Relaxed structures: monolayer ZrS2 on CoSi2(111)

The learned potential PET-MAD placed the sheet on the contact. DFT then relaxed the sheet and the contact's outer planes.

The sheet on a slab of the contact (Co3S2Si6Zr), relaxed in r2SCAN+rVV10:
12
Lattice="3.6781 0 0 -1.8391 3.1853 0 0 0 27.1149" pbc="T T F"
Si 0 2.124 6.834
Co 0 0 7.561
Si 1.839 1.062 8.421
Si 0 0 9.866
Co 1.839 1.062 10.73
Si 0 2.124 11.626
Si 1.84 1.062 13.063
Co 0.001 2.124 13.915
Si 0.001 0.001 14.754
S 0.006 0.006 17.315
Zr 0.006 2.13 18.82
S 1.845 1.068 20.237

The sheet on a slab of the contact (Co4S2Si8Zr), relaxed in r2SCAN+rVV10:
15
Lattice="3.6781 0 0 -1.8391 3.1853 0 0 0 30.2295" pbc="T T F"
Si 1.839 1.062 6.967
Co 0 2.124 7.69
Si 0 0 8.512
Si 0 2.124 9.981
Co 0 0 10.82
Si 1.839 1.062 11.612
Si 0 0 13.12
Co 1.839 1.062 13.908
Si 0 2.124 14.725
Si 1.839 1.062 16.238
Co 0 2.124 16.991
Si 0 0.001 17.806
S 0.001 0.003 20.268
Zr 0.001 2.126 21.789
S 1.84 1.065 23.201
